Relaxed surfaces of PtYSe (P4/nmm)

Miller indices refer to the conventional cell with roughly a = 4.0 Å, c = 8.3 Å. A slab's termination, or an adsorbate's site, needn't be the most stable one. Unless it was free, the lattice is the bulk crystal's, which may come from another functional.

A (001) slab (4 Pt, 4 Se and 4 Y atoms), relaxed in r2SCAN+rVV10:
12
Lattice="3.8606 0 0 0 3.8606 0 0 0 30.1373" pbc="T T F"
Se 2.895 2.895 7.545
Y 0.965 0.965 8.513
Pt 2.895 0.965 10.788
Pt 0.965 2.895 10.788
Y 2.895 2.895 13.087
Se 0.965 0.965 13.942
Se 2.895 2.895 16.196
Y 0.965 0.965 17.05
Pt 2.895 0.965 19.349
Pt 0.965 2.895 19.349
Y 2.895 2.895 21.624
Se 0.965 0.965 22.592
